Relaxed structures from a DFT study of the aqueous half-reaction [MoF3(OH)2(H2O)]⁻ + H⁺ + e⁻ ⇌ [MoF3(OH)(H2O)2]⁻

They can include metastable forms and fragments. Learned potentials proposed many of the starting structures.

A dissolved species (3 F, 4 H, 1 Mo and 3 O atoms, charge -1, triplet), relaxed in B3LYP-D4 in a continuum of water:
11
pbc="F F F"
Mo 0.179 -0.426 -0.07
F 1.275 0.168 1.519
F 1.634 0.175 -1.262
F -0.931 -1.001 -1.655
O -0.307 1.773 -0.559
O 0.697 -2.25 0.201
O -1.428 -0.203 0.989
H 0.087 2.078 -1.393
H -1.253 1.987 -0.615
H 1.312 -2.39 0.943
H -1.266 0.09 1.902

A dissolved species (3 F, 2 H, 1 Mo and 2 O atoms, charge -1, triplet), relaxed in B3LYP-D4 in a continuum of water:
8
pbc="F F F"
Mo -0.064 -0.35 -0.156
F 1.723 0.453 0.33
F -1.836 -1.163 -0.647
F 0.833 -1.936 -0.775
O -0.63 -0.155 1.652
O -0.395 1.129 -1.31
H 0.042 0.239 2.237
H 0.327 1.783 -1.331

A dissolved species (3 F, 4 H, 1 Mo and 3 O atoms, charge -1, triplet), relaxed in B3LYP-D4 in a continuum of water:
11
pbc="F F F"
Mo -0.327 -0.361 0.172
F 1.045 -1.476 1.05
F -1.19 0.034 1.952
F 0.544 -0.737 -1.612
O 1.367 1.097 0.736
O -1.056 1.281 -0.556
O -1.677 -1.677 -0.166
H 1.465 1.863 0.148
H 2.244 0.68 0.781
H -1.582 -2.141 -1.016
H -0.834 1.436 -1.49

A dissolved species (3 F, 4 H, 1 Mo and 3 O atoms, charge -1, triplet), relaxed in B3LYP-D4 in a continuum of water:
11
pbc="F F F"
Mo 0.494 0.532 -0.032
F 1.929 0.016 -1.331
F 1.612 2.022 0.672
F -0.14 1.636 -1.575
O -0.73 -1.121 -0.824
O -1.005 1.177 1.036
O 1.266 -0.678 1.288
H -1.549 -0.868 -1.285
H -0.99 -1.8 -0.177
H -1.835 0.68 0.948
H 0.947 -1.595 1.278

A dissolved species (3 F, 4 H, 1 Mo and 3 O atoms, charge -1, triplet), relaxed in B3LYP-D4 in a continuum of water:
11
pbc="F F F"
Mo 0.271 -0.021 0.278
F 1.577 0.233 1.758
F -0.225 1.891 0.352
F 0.739 -1.936 0.176
O 1.619 0.39 -1.1
O -1.163 -0.33 -1.369
O -1.199 -0.445 1.523
H 2.508 0.636 -0.795
H -2.102 -0.224 -1.135
H -1.003 -0.414 2.473
H -1.022 0.219 -2.159

A dissolved species (3 F, 4 H, 1 Mo and 3 O atoms, charge -1, triplet), relaxed in B3LYP-D4 in a continuum of water:
11
pbc="F F F"
Mo -0.292 -0.222 -0.111
F 1.059 -0.872 -1.399
F -1.699 -1.321 -0.99
F -1.604 0.464 1.195
O 0.188 -1.681 1.125
O 1.246 0.995 0.897
O -0.658 1.325 -1.28
H -0.303 -2.515 1.036
H 2.161 0.673 0.826
H 1.275 1.931 0.632
H -1.372 1.224 -1.931

A dissolved species (3 F, 2 H, 1 Mo and 2 O atoms, charge -1, triplet), relaxed in B3LYP-D4 in a continuum of water:
8
pbc="F F F"
Mo -0.202 0.119 -0.211
F -1.433 0.86 -1.488
F -1.338 0.845 1.287
F 0.922 -0.597 -1.722
O -0.398 -1.646 0.478
O 1.281 1.12 0.439
H 1.086 1.624 1.25
H 0.082 -2.324 -0.032

A dissolved species (3 F, 4 H, 1 Mo and 3 O atoms, charge -1, singlet), relaxed in B3LYP-D4 in a continuum of water:
11
pbc="F F F"
Mo -0.674 0.26 0.122
F 0.061 -1.446 0.971
F -1.369 0.752 1.967
F -2.367 -0.794 -0.273
O 1.264 1.047 0.882
O 0.106 -0.735 -1.711
O -0.938 1.707 -0.755
H 2.07 0.542 0.687
H -0.448 -1.466 -2.033
H 1.28 1.209 1.841
H 1.015 -1.076 -1.697

A dissolved species (3 F, 2 H, 1 Mo and 2 O atoms, charge -1, singlet), relaxed in B3LYP-D4 in a continuum of water:
8
pbc="F F F"
Mo -0.084 -0.324 0.674
F -0.735 0.219 2.516
F -1.936 0.168 0.103
F 1.287 1.105 0.96
O 0.366 0.024 -1.403
O 0.342 -1.951 0.865
H -0.347 0.162 -2.05
H 1.108 0.596 -1.664

A dissolved species (3 F, 2 H, 1 Mo and 2 O atoms, charge -1, singlet), relaxed in B3LYP-D4 in a continuum of water:
8
pbc="F F F"
Mo 0.748 -0.018 0.096
F 0.418 -0.882 -1.678
F 0.227 1.886 0.431
F 2.347 0.806 -0.84
O -1.365 -0.357 0.342
O 1.423 -0.927 1.352
H -1.851 -0.879 -0.32
H -1.947 0.372 0.617

A dissolved species (3 F, 4 H, 1 Mo and 3 O atoms, charge -1, singlet), relaxed in B3LYP-D4 in a continuum of water:
11
pbc="F F F"
Mo 0.065 0.392 -0.026
F -1.838 0.48 0.694
F -0.583 1.381 -1.551
F 1.891 0.546 -0.906
O -0.274 -1.361 -1.384
O 0.402 1.943 1.101
O 0.58 -0.95 1.207
H 0.686 -0.76 2.153
H -1.002 -1.978 -1.206
H 0.487 -1.906 -1.645
H -0.414 2.213 1.563

A dissolved species (3 F, 2 H, 1 Mo and 2 O atoms, charge -1, singlet), relaxed in B3LYP-D4 in a continuum of water:
8
pbc="F F F"
Mo -0.003 0.255 0.428
F -0.642 -1.645 0.242
F -0.345 0.387 2.256
F 0.697 2.135 0.297
O -1.211 0.658 -1.003
O 1.62 -0.357 -0.389
H -1.738 -0.114 -1.281
H 1.621 -1.318 -0.549

A dissolved species (3 F, 1 Mo and 1 O atoms, charge -1, singlet), relaxed in B3LYP-D4 in a continuum of water:
5
pbc="F F F"
Mo 0.262 0.054 -0.172
F -1.536 -0.722 -0.515
F -0.36 -0.143 1.705
F 0.196 1.941 -0.573
O 1.438 -1.131 -0.445

A dissolved species (3 F, 4 H, 1 Mo and 3 O atoms, charge -1, singlet), relaxed in B3LYP-D4 in a continuum of water:
11
pbc="F F F"
Mo 0.329 0.096 -0.121
F 2.13 0.596 -0.798
F -0.012 1.873 0.47
F 0.561 -1.709 -0.674
O -0.513 0.532 -1.91
O 1.106 -0.356 1.694
O -1.594 -0.442 0.6
H 0.138 0.832 -2.565
H -2.417 -0.425 0.084
H 2.068 -0.224 1.728
H -1.795 -0.773 1.491

A dissolved species with 12 outer waters (3 F, 28 H, 1 Mo and 15 O atoms, charge -1, triplet), relaxed in B3LYP-D4 in a continuum of water:
47
pbc="F F F"
Mo 0.53 -1.388 -0.213
F 1.998 -0.724 1.045
F 1.905 -1.434 -1.625
F -0.855 -2.01 -1.59
O 0.427 0.742 -0.947
O 0.705 -3.187 0.375
O -0.91 -0.788 0.945
H 1.236 1.065 -1.438
H -0.36 0.976 -1.515
H 1.145 -3.34 1.25
H -0.679 -0.314 1.778
O -0.378 0.753 3.232
H -0.111 1.481 2.619
H -1.186 1.057 3.67
O 1.669 -3.602 2.944
H 0.983 -4.104 3.411
H 1.639 -2.697 3.338
O -3.584 -0.559 0.842
H -3.787 0.342 1.135
H -2.593 -0.635 0.91
O 2.68 1.642 -2.064
H 3.229 1.455 -1.255
H 2.669 2.607 -2.146
O 1.822 -0.939 3.681
H 1.006 -0.409 3.789
H 2.01 -0.82 2.722
O -3.228 -0.795 -1.858
H -3.518 -0.675 -0.92
H -2.403 -1.329 -1.776
O -0.49 -0.861 -4.088
H -0.816 0.022 -3.838
H -0.555 -1.359 -3.248
O -5.042 -1.894 -3.611
H -4.782 -1.556 -4.48
H -4.387 -1.501 -2.985
O 3.061 3.111 1.816
H 3.265 3.975 1.429
H 2.108 2.955 1.608
O 3.934 0.99 0.252
H 3.277 0.316 0.535
H 3.726 1.77 0.818
O 0.445 2.458 1.245
H 0.41 1.863 0.456
H -0.136 3.204 1.032
O -1.655 1.307 -2.527
H -2.065 2.182 -2.47
H -2.358 0.65 -2.283

A dissolved species with 12 outer waters (3 F, 28 H, 1 Mo and 15 O atoms, charge -1, triplet), relaxed in B3LYP-D4 in a continuum of water:
47
pbc="F F F"
Mo 0.108 -0.489 -0.304
F 1.697 0.097 0.846
F 1.349 -0.492 -1.822
F -1.408 -1.045 -1.523
O -0.138 1.637 -1.034
O 0.311 -2.286 0.308
O -1.253 0.142 0.958
H 0.282 1.905 -1.907
H -1.096 1.883 -1.061
H 0.632 -2.404 1.239
H -0.948 0.736 1.687
O -0.437 1.915 2.945
H -1.155 2.359 3.421
H -0.067 2.587 2.322
O 0.283 -4.566 -1.167
H -0.262 -5.22 -0.704
H 0.284 -3.769 -0.577
O 1.6 0.058 3.513
H 0.865 0.7 3.585
H 1.773 0.064 2.545
O 1.077 2.398 -3.254
H 0.825 3.3 -3.502
H 2.017 2.467 -2.936
O -2.132 -1.918 2.574
H -2.628 -1.499 3.293
H -1.895 -1.177 1.964
O -2.803 1.858 -0.512
H -2.447 1.206 0.141
H -3.026 2.643 0.011
O 3.59 2.427 -2.239
H 4.115 3.221 -2.42
H 3.47 2.412 -1.253
O 0.653 3.437 0.939
H 0.329 4.326 0.733
H 0.345 2.862 0.198
O 3.179 2.304 0.45
H 2.742 1.431 0.571
H 2.447 2.925 0.648
O -1.142 -3.183 -3.118
H -0.641 -3.768 -2.504
H -1.264 -2.36 -2.591
O 0.567 -2.508 3.052
H -0.406 -2.363 3.017
H 0.927 -1.632 3.323
O -3.58 -4.314 -3.643
H -4.032 -4.405 -2.791
H -2.706 -3.902 -3.42
